Relaxed point defects in Nb2O5BeLi2 (R3m)

Each is one defect in a periodic cell, named by the atoms that it adds and removes. Nearby atoms may have rearranged, and its site needn't be the most stable one. Unless it was free, the lattice is the bulk crystal's, which may come from another functional.

Li in place of one O atom (Be12Li25Nb24O59, charge -1), loosely relaxed in r2SCAN:
120
Lattice="8.6152 4.974 0 0 9.9479 0 0 3.316 12.6947" pbc="T T T"
Nb 0.001 6.634 0.024
O 1.436 2.491 1.306
O 0.001 4.966 1.311
O 2.875 4.974 1.302
O 5.75 4.973 1.306
O 1.446 7.465 1.313
O 4.305 7.457 1.306
O 7.18 7.465 1.306
O 2.867 9.946 1.307
O 5.742 9.946 1.304
O 0.001 9.95 1.306
O 4.312 12.432 1.305
O 7.173 12.44 1.313
Be 1.433 2.491 2.938
Be 2.873 4.977 2.93
Be 5.746 4.976 2.936
Be 1.443 7.465 2.941
Be 4.313 7.457 2.936
Be 7.181 7.464 2.936
Be 0.002 9.949 2.937
Be 2.872 9.945 2.938
Be 5.745 9.948 2.932
Be 8.613 9.95 2.939
Be 4.306 12.436 2.935
Be 7.177 12.44 2.942
O 2.872 3.322 3.439
O 1.438 5.806 3.445
O 4.31 5.803 3.444
O 7.18 5.805 3.449
O 0.001 8.293 3.45
O 2.878 8.289 3.447
O 5.745 8.291 3.445
O 8.613 8.295 3.446
O 1.434 10.778 3.449
O 4.309 10.777 3.442
O 7.177 10.779 3.445
O 5.741 13.267 3.448
Li 1.438 4.16 4.852
Li 4.311 4.154 4.852
Li 2.876 6.649 4.866
Li 5.775 6.623 4.894
Li 8.597 6.628 4.886
Li 0.01 6.656 4.884
Li 1.424 9.118 4.893
Li 4.311 9.11 4.859
Li 7.189 9.11 4.866
Li 2.86 11.601 4.864
Li 5.747 11.601 4.854
Li 7.176 14.102 4.887
O 1.451 2.531 6.018
O 2.899 9.936 6.029
O 4.296 12.429 6.035
O 7.167 12.414 6.049
O 0.013 4.987 6.055
O 2.874 4.999 6.056
O 5.73 4.975 6.064
O 1.458 7.479 6.055
O 4.313 7.464 6.073
O 7.193 7.465 6.064
O 5.749 9.932 6.063
O 8.59 14.914 6.097
Nb 0.017 3.293 7.412
Nb 1.422 5.827 7.43
Nb 4.296 5.811 7.435
Nb 2.841 8.331 7.42
Nb 5.747 8.271 7.436
Nb 1.441 10.816 7.402
Nb 4.301 10.779 7.419
Nb 7.173 10.758 7.43
Nb 5.713 13.241 7.412
Nb 2.868 13.283 7.417
Nb 8.538 13.274 7.489
Nb 7.181 15.675 7.52
O 0.001 4.962 8.797
O 2.863 4.989 8.801
O 1.419 7.462 8.824
O 4.29 7.476 8.797
O 7.173 7.451 8.831
O 5.736 9.935 8.798
O 2.892 9.973 8.807
O 4.293 12.432 8.798
O 7.115 12.38 8.828
O 1.463 12.478 8.81
O 5.683 14.894 8.829
Li 6.756 13.829 9.939
Li 1.472 4.224 10.015
Li 2.909 6.581 10.022
Li 5.747 6.625 10.03
Li 1.845 8.911 9.967
Li 4.385 9.112 10.02
Li 7.153 9.175 10.018
Li 5.686 11.532 10.018
Li 2.855 11.603 10.006
Li 8.609 11.613 10.019
Li 0.039 12.086 9.953
Li 4.224 14.082 10.022
Li 8.585 14.923 10.128
O 0.002 3.349 11.343
O 1.44 5.807 11.333
O 4.308 5.799 11.332
O 0 8.335 11.303
O 2.902 8.274 11.339
O 5.749 8.29 11.333
O 1.396 10.753 11.299
O 4.306 10.771 11.332
O 7.178 10.779 11.332
O 5.713 13.246 11.345
O 2.866 13.265 11.336
O 7.216 15.728 11.306
Nb 0.001 4.984 12.686
Nb 2.873 4.975 12.687
Nb 1.438 7.462 12.678
Nb 4.317 7.455 12.686
Nb 7.184 7.461 12.679
Nb 2.872 9.946 12.677
Nb 5.745 9.949 12.684
Nb 1.434 12.433 12.679
Nb 4.299 12.428 12.687
Nb 7.179 12.436 12.678
Nb 5.745 14.92 12.679

Li in place of one O atom (Be12Li25Nb24O59, charge -3), loosely relaxed in r2SCAN:
120
Lattice="8.6152 4.974 0 0 9.9479 0 0 3.316 12.6947" pbc="T T T"
O 1.432 2.48 1.338
O 0.001 4.977 1.332
O 2.869 4.974 1.333
O 5.75 4.976 1.337
O 1.43 7.465 1.335
O 4.308 7.46 1.333
O 7.182 7.456 1.336
O 2.862 9.947 1.338
O 5.743 9.949 1.332
O 4.303 12.433 1.332
O 7.185 12.441 1.335
O 8.613 14.921 1.305
Be 1.44 2.499 2.933
Be 2.868 4.975 2.926
Be 5.726 4.974 2.931
Be 1.443 7.452 2.932
Be 4.314 7.456 2.934
Be 7.17 7.476 2.931
Be 2.882 9.944 2.934
Be 5.741 9.95 2.925
Be 8.614 9.96 2.934
Be 4.296 12.429 2.933
Be 7.172 12.426 2.931
Be 8.613 14.921 2.858
O 2.862 3.316 3.468
O 1.434 5.809 3.467
O 4.307 5.799 3.466
O 7.212 5.785 3.499
O 2.89 8.279 3.458
O 5.747 8.292 3.466
O 8.611 8.316 3.461
O 1.395 10.758 3.499
O 4.301 10.775 3.467
O 7.175 10.785 3.467
O 5.719 13.254 3.461
O 8.611 13.307 3.497
Li 4.233 4.143 4.905
Li 1.468 4.201 4.907
Li 0.005 6.63 4.905
Li 2.917 6.566 4.904
Li 5.75 6.625 4.912
Li 8.603 7.13 4.923
Li 1.87 8.869 4.941
Li 4.388 9.112 4.904
Li 7.142 9.182 4.905
Li 5.71 11.549 4.907
Li 2.875 11.599 4.907
Li 6.744 13.855 4.927
Li 0.001 9.952 4.959
O 1.466 2.495 6.04
O 5.688 4.993 6.046
O 1.474 7.399 6.035
O 7.135 7.488 6.045
O 2.947 9.946 6.038
O 7.179 12.399 6.038
O 2.872 4.968 6.071
O 4.294 7.469 6.069
O 5.747 9.949 6.072
O 8.609 9.908 6.074
O 4.334 12.458 6.074
Nb 0.034 8.277 7.406
Nb 1.467 10.749 7.416
Nb 1.429 5.781 7.46
Nb 4.293 5.817 7.471
Nb 8.599 8.23 7.474
Nb 2.861 8.3 7.474
Nb 5.728 8.293 7.469
Nb 4.323 10.795 7.463
Nb 7.179 10.767 7.459
Nb 2.878 13.267 7.461
Nb 5.778 13.305 7.475
Nb 7.146 15.761 7.455
O 2.865 4.971 8.832
O 4.305 7.462 8.842
O 0.012 9.936 8.778
O 8.608 9.938 8.827
O 5.744 9.953 8.832
O 4.31 12.445 8.83
O 7.159 12.429 8.84
O 1.433 12.452 8.84
O 1.458 7.438 8.851
O 7.163 7.494 8.863
O 2.906 9.939 8.854
O 5.701 14.916 8.866
Li 1.426 4.136 10.038
Li 2.866 6.633 10.048
Li 5.752 6.623 10.034
Li 1.434 9.117 10.023
Li 4.304 9.12 10.049
Li 7.183 9.12 10.043
Li 0.006 11.592 10.02
Li 2.858 11.597 10.024
Li 5.747 11.618 10.042
Li 8.613 11.624 10.021
Li 4.307 14.089 10.048
Li 7.191 14.09 10.023
O 0.002 3.316 11.32
O 1.437 5.804 11.329
O 4.303 5.803 11.336
O 0.002 8.29 11.327
O 2.87 8.288 11.334
O 5.738 8.292 11.33
O 1.438 10.771 11.324
O 4.307 10.778 11.334
O 7.178 10.78 11.328
O 2.875 13.262 11.327
O 5.742 13.262 11.333
O 7.181 15.746 11.321
Nb 2.861 4.973 12.688
Nb 1.428 7.464 12.688
Nb 4.299 7.468 12.69
Nb 7.171 7.463 12.675
Nb 2.867 9.95 12.688
Nb 5.737 9.953 12.688
Nb 8.61 9.953 12.678
Nb 1.432 12.436 12.677
Nb 4.301 12.44 12.69
Nb 7.176 12.445 12.688
Nb 5.74 14.927 12.687
Nb 8.608 14.925 12.684

Li in place of one O atom (Be12Li25Nb24O59, charge +2, atomic moments summing to 0.4 μB), loosely relaxed in r2SCAN:
120
Lattice="8.6152 4.974 0 0 9.9479 0 0 3.316 12.6947" pbc="T T T"
O 2.867 4.97 1.31
O 5.736 4.973 1.312
O 1.433 7.468 1.312
O 4.303 7.454 1.312
O 2.881 9.946 1.311
O 5.751 9.944 1.31
O 0.001 9.955 1.31
O 4.315 12.428 1.312
O 7.183 12.442 1.312
O 1.433 2.489 1.38
O 0.001 4.968 1.38
O 7.186 7.464 1.38
Li 0.002 3.315 2.191
Be 1.896 2.222 2.876
Be 5.683 4.911 2.931
Be 2.894 4.985 2.912
Be 0 5.503 2.876
Be 6.722 7.197 2.876
Be 4.221 7.44 2.931
Be 1.461 7.545 2.931
Be 0.002 9.924 2.912
Be 2.934 9.884 2.931
Be 5.724 9.96 2.912
Be 4.395 12.413 2.931
Be 7.155 12.521 2.931
O 2.941 3.276 3.463
O 4.278 5.786 3.454
O 7.11 5.765 3.464
O 1.435 5.883 3.464
O 5.674 8.25 3.463
O 0 8.325 3.454
O 2.871 8.29 3.461
O 1.507 10.738 3.463
O 4.338 10.76 3.453
O 7.181 10.858 3.463
O 5.744 13.265 3.461
Li 4.305 4.127 4.889
Li 1.485 4.176 4.902
Li 2.854 6.638 4.889
Li 8.613 6.574 4.902
Li 1.45 9.131 4.889
Li 4.311 9.101 4.889
Li 7.129 9.148 4.902
Li 5.761 11.612 4.889
Li 7.165 14.105 4.889
Li 5.691 6.602 4.951
Li 0 6.693 4.951
Li 2.922 11.577 4.952
O 1.437 2.487 6.081
O 0 4.976 6.081
O 2.872 4.975 6.091
O 5.738 4.97 6.099
O 1.437 7.469 6.099
O 4.301 7.459 6.099
O 7.178 7.461 6.081
O 0 9.949 6.091
O 2.877 9.944 6.099
O 5.743 9.948 6.091
O 4.314 12.433 6.099
O 7.178 12.443 6.099
Nb 0.001 3.316 7.444
Nb 1.434 5.804 7.457
Nb 4.306 5.802 7.46
Nb 0.001 8.292 7.46
Nb 2.872 8.29 7.462
Nb 5.744 8.287 7.456
Nb 1.438 10.779 7.456
Nb 4.31 10.776 7.46
Nb 7.183 10.778 7.456
Nb 2.872 13.261 7.456
Nb 5.745 13.263 7.462
Nb 7.178 15.753 7.456
O 0 4.972 8.8
O 2.868 4.973 8.804
O 1.435 7.462 8.806
O 4.308 7.46 8.806
O 7.182 7.464 8.8
O 2.872 9.95 8.806
O 5.747 9.947 8.804
O 0 9.952 8.803
O 1.433 12.438 8.8
O 4.307 12.434 8.806
O 7.181 12.436 8.806
O 5.743 14.924 8.806
Li 1.436 4.144 10.052
Li 0.001 6.632 10.056
Li 2.871 6.63 10.056
Li 5.744 6.632 10.056
Li 1.435 9.123 10.056
Li 4.308 9.118 10.058
Li 7.18 9.118 10.052
Li 0 11.609 10.053
Li 2.872 11.606 10.056
Li 5.745 11.603 10.056
Li 4.308 14.091 10.057
Li 7.181 14.096 10.056
O 0.001 3.316 11.334
O 1.436 5.803 11.337
O 4.308 5.802 11.336
O 0.002 8.288 11.337
O 2.872 8.29 11.335
O 5.744 8.292 11.337
O 1.434 10.776 11.336
O 4.31 10.775 11.337
O 7.182 10.777 11.337
O 2.873 13.265 11.337
O 5.746 13.263 11.335
O 7.183 15.751 11.337
Nb 0.001 4.964 12.674
Nb 2.879 4.972 12.676
Nb 1.446 7.465 12.674
Nb 4.31 7.458 12.681
Nb 7.177 7.46 12.681
Nb 5.74 9.947 12.676
Nb 0.001 9.954 12.677
Nb 2.871 9.953 12.681
Nb 1.439 12.434 12.681
Nb 4.306 12.432 12.681
Nb 7.171 12.439 12.674
Nb 5.745 14.926 12.681

Li in place of one O atom (Be12Li25Nb24O59, charge -2, atomic moments summing to 0.9 μB), loosely relaxed in r2SCAN:
120
Lattice="8.6152 4.974 0 0 9.9479 0 0 3.316 12.6947" pbc="T T T"
O 1.433 2.482 1.324
O 2.871 4.974 1.319
O 5.748 4.976 1.324
O 1.43 7.465 1.321
O 4.308 7.458 1.321
O 7.18 7.456 1.323
O 2.863 9.95 1.323
O 5.741 9.948 1.317
O 8.614 9.951 1.318
O 4.304 12.433 1.321
O 7.182 12.439 1.321
O 8.613 14.922 1.295
Be 1.441 2.495 2.936
Be 2.869 4.975 2.927
Be 5.73 4.976 2.935
Be 1.439 7.454 2.934
Be 4.313 7.457 2.937
Be 7.17 7.471 2.935
Be 2.878 9.948 2.936
Be 5.741 9.95 2.925
Be 8.613 9.958 2.935
Be 4.297 12.431 2.938
Be 7.175 12.427 2.934
Be 8.613 14.921 2.868
O 2.885 8.282 3.446
O 8.612 8.312 3.448
O 5.723 13.256 3.448
O 2.865 3.318 3.455
O 1.434 5.807 3.453
O 4.306 5.8 3.454
O 7.206 5.787 3.482
O 5.745 8.293 3.452
O 1.403 10.761 3.481
O 4.303 10.775 3.454
O 7.174 10.781 3.452
O 8.612 13.299 3.478
Li 4.228 4.14 4.909
Li 1.469 4.212 4.91
Li 0.002 6.641 4.909
Li 2.92 6.566 4.907
Li 5.76 6.621 4.916
Li 8.61 7.138 4.933
Li 1.873 8.866 4.948
Li 4.39 9.11 4.907
Li 7.142 9.188 4.91
Li 5.701 11.544 4.909
Li 2.862 11.597 4.911
Li 6.741 13.846 4.936
Li 8.614 14.927 5.008
O 1.472 2.514 6.042
O 5.688 4.99 6.047
O 1.472 7.402 6.043
O 7.137 7.491 6.045
O 2.941 9.948 6.047
O 7.163 12.385 6.039
O 2.873 4.973 6.075
O 4.295 7.47 6.075
O 5.744 9.947 6.075
O 8.612 9.913 6.08
O 4.33 12.453 6.08
Nb 0.018 8.272 7.413
Nb 1.459 10.76 7.424
Nb 1.434 5.783 7.463
Nb 4.297 5.812 7.47
Nb 8.604 8.232 7.474
Nb 2.862 8.299 7.475
Nb 5.734 8.294 7.469
Nb 4.324 10.79 7.465
Nb 7.178 10.766 7.462
Nb 2.878 13.27 7.464
Nb 5.776 13.299 7.475
Nb 7.16 15.753 7.45
O 2.865 4.974 8.84
O 4.308 7.462 8.845
O 0.008 9.936 8.784
O 8.609 9.943 8.834
O 5.741 9.953 8.84
O 4.306 12.442 8.837
O 1.465 7.441 8.854
O 7.166 7.492 8.866
O 2.907 9.935 8.856
O 7.15 12.427 8.851
O 1.432 12.459 8.852
O 5.703 14.915 8.868
Li 1.423 4.141 10.028
Li 2.869 6.636 10.038
Li 5.756 6.622 10.017
Li 1.433 9.117 10.004
Li 4.304 9.118 10.039
Li 7.184 9.121 10.03
Li 0.004 11.596 10.002
Li 2.853 11.595 10.007
Li 5.741 11.618 10.033
Li 8.613 11.631 10.003
Li 4.307 14.088 10.035
Li 7.187 14.09 10.005
O 1.438 5.804 11.345
O 0 8.29 11.342
O 5.738 8.292 11.347
O 8.614 8.294 11.342
O 1.437 10.773 11.339
O 4.308 10.776 11.349
O 7.176 10.779 11.344
O 2.874 13.264 11.345
O 7.177 15.748 11.34
O 4.303 5.803 11.35
O 2.874 8.288 11.351
O 5.739 13.262 11.352
Nb 2.868 4.976 12.69
Nb 1.433 7.461 12.689
Nb 4.309 7.459 12.692
Nb 7.171 7.46 12.679
Nb 5.741 9.949 12.689
Nb 2.87 9.95 12.689
Nb 8.614 9.958 12.681
Nb 1.438 12.434 12.679
Nb 4.3 12.431 12.691
Nb 7.179 12.434 12.689
Nb 5.739 14.927 12.689
Nb 8.613 14.924 12.684

Be in place of one Li atom (Be13Li23Nb24O60, charge +1), loosely relaxed in r2SCAN:
120
Lattice="8.6152 4.974 0 0 9.9479 0 0 3.316 12.6947" pbc="T T T"
O 1.438 2.489 1.316
O 0.005 4.981 1.331
O 2.867 4.98 1.334
O 5.748 4.97 1.317
O 1.441 7.46 1.313
O 4.31 7.457 1.304
O 7.181 7.462 1.315
O 0.006 9.938 1.334
O 2.872 9.947 1.306
O 5.734 9.939 1.305
O 4.311 12.431 1.315
O 7.191 12.43 1.331
Be 1.439 2.532 2.921
Be 3.061 4.867 2.896
Be 5.779 4.95 2.923
Be 1.505 7.498 2.882
Be 4.328 7.47 2.907
Be 7.166 7.501 2.924
Be 5.715 9.928 2.917
Be 2.894 9.958 2.908
Be 8.539 9.955 2.948
Be 0.004 10.198 2.885
Be 4.337 12.405 2.924
Be 7.157 12.357 2.95
O 2.882 8.294 3.441
O 2.894 3.326 3.463
O 4.325 5.779 3.461
O 7.2 5.819 3.461
O 5.731 8.28 3.456
O 8.613 8.31 3.467
O 7.123 10.738 3.455
O 1.423 10.806 3.46
O 4.294 10.769 3.455
O 5.762 13.248 3.468
O 1.299 5.91 3.625
O 0.031 8.083 3.633
Be 0.475 6.889 4.653
Li 2.992 6.577 4.829
Li 5.762 6.631 4.846
Li 4.307 9.116 4.837
Li 1.445 9.241 4.823
Li 2.884 11.618 4.845
Li 7.188 14.061 4.848
Li 4.343 4.1 4.877
Li 1.417 4.156 4.853
Li 8.597 6.685 4.879
Li 7.173 9.164 4.856
Li 5.781 11.575 4.858
O 1.341 7.399 5.96
O 1.424 2.48 6.085
O 2.863 4.956 6.081
O 5.735 4.96 6.087
O 4.296 7.445 6.069
O 7.166 7.453 6.09
O 2.855 9.939 6.069
O 5.727 9.933 6.085
O 8.599 9.938 6.087
O 4.295 12.42 6.091
O 7.162 12.42 6.091
O 8.598 14.917 6.078
Nb 1.416 5.783 7.431
Nb 4.295 5.791 7.439
Nb 2.852 8.273 7.409
Nb 5.728 8.275 7.441
Nb 8.601 8.276 7.447
Nb 1.423 10.763 7.438
Nb 4.293 10.763 7.439
Nb 7.165 10.764 7.443
Nb 5.728 13.248 7.445
Nb 2.86 13.252 7.447
Nb 8.593 13.25 7.43
Nb 7.165 15.739 7.445
O 2.856 4.968 8.785
O 1.422 7.449 8.767
O 7.163 7.449 8.791
O 4.28 7.452 8.776
O 2.853 9.921 8.776
O 5.724 9.931 8.788
O 8.603 9.938 8.791
O 1.424 12.421 8.792
O 4.293 12.418 8.79
O 7.169 12.422 8.79
O 5.73 14.911 8.791
O 8.605 14.905 8.785
Li 1.43 4.141 10.072
Li 2.863 6.629 10.064
Li 5.74 6.622 10.076
Li 1.429 9.108 10.065
Li 4.297 9.108 10.066
Li 7.171 9.11 10.073
Li 2.863 11.6 10.07
Li 5.738 11.594 10.07
Li 8.608 11.598 10.068
Li 4.303 14.089 10.072
Li 7.175 14.084 10.074
Li 8.61 16.571 10.076
O -0.001 3.313 11.335
O 1.436 5.806 11.333
O 4.31 5.803 11.333
O 0.002 8.288 11.336
O 2.872 8.286 11.334
O 5.747 8.283 11.335
O 1.436 10.774 11.332
O 4.309 10.77 11.326
O 7.182 10.775 11.331
O 2.87 13.265 11.326
O 5.747 13.263 11.33
O 7.182 15.748 11.338
Nb 0.001 4.975 12.683
Nb 2.874 4.974 12.683
Nb 1.435 7.463 12.691
Nb 4.31 7.457 12.686
Nb 0.002 9.946 12.689
Nb 2.872 9.944 12.681
Nb 5.748 9.945 12.683
Nb 1.437 12.435 12.681
Nb 4.308 12.432 12.675
Nb 7.18 12.434 12.686
Nb 5.746 14.919 12.688
Nb 7.182 17.404 12.692

Be in place of one Li atom (Be13Li23Nb24O60, charge -1), loosely relaxed in r2SCAN:
120
Lattice="8.6152 4.974 0 0 9.9479 0 0 3.316 12.6947" pbc="T T T"
O 1.432 2.479 1.316
O 2.883 4.956 1.293
O 5.739 4.965 1.303
O 1.425 7.453 1.318
O 4.304 7.452 1.311
O 7.174 7.453 1.317
O 2.869 9.94 1.312
O 5.738 9.94 1.313
O 8.606 9.938 1.31
O 4.304 12.423 1.304
O 7.168 12.424 1.305
O 8.608 14.899 1.332
Be 1.432 2.503 2.935
Be 0.015 4.978 2.934
Be 2.871 4.951 2.91
Be 5.711 4.97 2.912
Be 1.473 7.37 2.929
Be 4.3 7.446 2.93
Be 7.171 7.477 2.937
Be 2.87 9.929 2.925
Be 5.723 9.928 2.934
Be 4.281 12.428 2.922
Be 7.088 12.393 2.9
Be 8.601 15.029 2.924
O 2.866 3.297 3.447
O 1.469 5.746 3.381
O 4.31 5.793 3.443
O 2.859 8.273 3.449
O 5.713 13.257 3.436
O 7.177 5.799 3.456
O 5.731 8.281 3.461
O 8.607 8.287 3.46
O 1.415 10.762 3.458
O 4.29 10.762 3.458
O 7.157 10.777 3.46
O 8.532 13.127 3.536
Li 7.089 14.251 4.839
Li 0.019 1.693 4.898
Li 1.415 4.219 4.869
Li 4.28 4.158 4.859
Li 2.811 6.626 4.879
Li 5.711 6.672 4.879
Li 1.523 9.141 4.889
Li 4.297 9.099 4.901
Li 7.206 9.156 4.872
Li 2.875 11.615 4.875
Li 5.69 11.582 4.852
Be 8.446 12.21 4.855
O 1.122 7.273 5.674
O 7.231 12.411 5.939
O 1.453 2.487 6.086
O 2.889 4.992 6.059
O 5.75 5 6.058
O 4.281 7.479 6.108
O 7.191 7.459 6.083
O 0.042 9.946 6.059
O 2.886 9.92 6.106
O 5.754 9.946 6.081
O 8.602 9.901 6.089
O 4.326 12.451 6.052
Nb 1.431 5.866 7.391
Nb 0.096 8.253 7.401
Nb 7.202 10.773 7.424
Nb 2.895 13.27 7.437
Nb 5.776 13.287 7.418
Nb 7.201 15.743 7.443
Nb 0.024 3.315 7.454
Nb 4.32 5.821 7.454
Nb 5.762 8.299 7.461
Nb 1.467 10.774 7.46
Nb 4.339 10.798 7.454
Nb 2.882 8.286 7.555
O 0.014 4.995 8.799
O 2.878 4.984 8.792
O 7.203 7.461 8.813
O 0.021 9.942 8.802
O 5.778 9.968 8.808
O 1.454 12.446 8.805
O 7.218 12.437 8.771
O 4.348 12.464 8.807
O 5.765 14.921 8.802
O 1.443 7.454 8.892
O 4.359 7.453 8.854
O 2.901 9.995 8.855
Li 1.447 4.167 10.026
Li 0.017 6.634 10.031
Li 2.865 6.61 10.049
Li 5.755 6.628 10.046
Li 7.196 9.127 10.047
Li 0.01 11.599 10.045
Li 5.767 11.617 10.036
Li 4.317 14.096 10.034
Li 7.207 14.078 10.018
Li 1.426 9.115 10.057
Li 4.318 9.126 10.052
Li 2.884 11.611 10.051
O 1.43 5.788 11.341
O 4.304 5.787 11.329
O 2.869 8.283 11.336
O 5.747 8.286 11.331
O 8.614 8.283 11.339
O 1.43 10.771 11.34
O 4.307 10.771 11.335
O 7.179 10.768 11.337
O 2.867 13.255 11.334
O 5.744 13.252 11.331
O 8.61 13.255 11.339
O 7.18 15.742 11.329
Nb 1.431 7.449 12.682
Nb 4.308 7.449 12.671
Nb 2.869 9.942 12.682
Nb 5.74 9.943 12.682
Nb 8.612 9.94 12.69
Nb 1.433 12.426 12.688
Nb 4.303 12.424 12.682
Nb 7.176 12.425 12.684
Nb 2.865 14.913 12.682
Nb 5.74 14.913 12.675
Nb 8.608 14.912 12.684
Nb 7.174 17.398 12.681

Be in place of one Li atom (Be13Li23Nb24O60, charge -2, atomic moments summing to 0.9 μB), loosely relaxed in r2SCAN:
120
Lattice="8.6152 4.974 0 0 9.9479 0 0 3.316 12.6947" pbc="T T T"
O 1.433 2.478 1.317
O 2.886 4.954 1.295
O 5.74 4.965 1.303
O 1.426 7.452 1.321
O 4.305 7.451 1.312
O 7.175 7.453 1.319
O 2.869 9.938 1.313
O 5.737 9.94 1.312
O 8.607 9.937 1.309
O 4.304 12.422 1.304
O 7.166 12.424 1.302
O 8.609 14.899 1.333
Be 1.431 2.5 2.938
Be 2.869 4.95 2.912
Be 0.015 4.978 2.936
Be 5.709 4.967 2.914
Be 1.479 7.364 2.932
Be 4.302 7.444 2.932
Be 7.173 7.474 2.941
Be 2.866 9.928 2.927
Be 5.721 9.926 2.935
Be 4.281 12.43 2.925
Be 7.088 12.396 2.899
Be 8.598 15.013 2.931
O 2.865 3.296 3.443
O 1.472 5.742 3.371
O 4.311 5.793 3.438
O 2.86 8.27 3.445
O 7.157 10.775 3.448
O 5.706 13.258 3.427
O 7.178 5.797 3.453
O 5.732 8.281 3.457
O 8.608 8.286 3.456
O 1.414 10.759 3.455
O 4.289 10.76 3.453
O 8.517 13.141 3.521
Li 0.024 1.677 4.914
Li 1.417 4.221 4.888
Li 4.282 4.165 4.876
Li 2.812 6.636 4.897
Li 5.713 6.672 4.896
Li 1.525 9.129 4.91
Li 4.301 9.104 4.915
Li 7.208 9.15 4.885
Li 2.876 11.613 4.891
Li 5.692 11.586 4.862
Be 8.429 12.238 4.863
Li 7.092 14.254 4.862
O 1.119 7.279 5.635
O 7.208 12.412 5.901
O 2.885 5 6.047
O 5.732 5.002 6.045
O 0.038 9.932 6.043
O 4.315 12.456 6.04
O 1.457 2.477 6.078
O 7.185 7.447 6.069
O 4.285 7.487 6.097
O 2.892 9.926 6.096
O 5.744 9.946 6.067
O 8.604 9.89 6.075
Nb 1.428 5.899 7.383
Nb 0.105 8.217 7.399
Nb 7.197 10.762 7.415
Nb 2.882 13.28 7.435
Nb 5.764 13.288 7.419
Nb 7.196 15.72 7.442
Nb 0.022 3.298 7.451
Nb 4.312 5.835 7.455
Nb 5.769 8.297 7.458
Nb 1.467 10.757 7.462
Nb 4.335 10.81 7.452
Nb 2.901 8.303 7.569
O 0.016 4.991 8.812
O 2.874 4.993 8.805
O 7.2 7.453 8.827
O 0.025 9.931 8.819
O 5.771 9.97 8.819
O 1.456 12.44 8.815
O 7.205 12.43 8.79
O 4.335 12.473 8.822
O 5.754 14.922 8.819
O 1.464 7.465 8.922
O 4.373 7.458 8.874
O 2.91 10.013 8.874
Li 1.445 4.175 10.004
Li 0.022 6.635 10.012
Li 2.872 6.613 10.037
Li 5.766 6.627 10.032
Li 1.429 9.118 10.043
Li 4.326 9.132 10.04
Li 7.202 9.13 10.028
Li 0.011 11.593 10.027
Li 2.886 11.622 10.039
Li 5.771 11.622 10.019
Li 4.316 14.102 10.019
Li 7.213 14.072 9.998
O 0.001 3.309 11.34
O 1.432 5.787 11.345
O 4.305 5.787 11.331
O 2.873 8.284 11.341
O 5.75 8.287 11.334
O 1.433 10.771 11.343
O 4.309 10.771 11.34
O 7.181 10.768 11.339
O 2.867 13.255 11.338
O 5.744 13.252 11.333
O 8.611 13.255 11.343
O 7.182 15.741 11.332
Nb 4.309 7.447 12.672
Nb 1.435 7.45 12.683
Nb 2.87 9.941 12.685
Nb 5.743 9.943 12.684
Nb 8.611 9.938 12.692
Nb 1.432 12.423 12.69
Nb 4.305 12.424 12.683
Nb 7.175 12.424 12.686
Nb 2.868 14.913 12.684
Nb 5.738 14.912 12.674
Nb 8.611 14.913 12.685
Nb 7.177 17.399 12.682
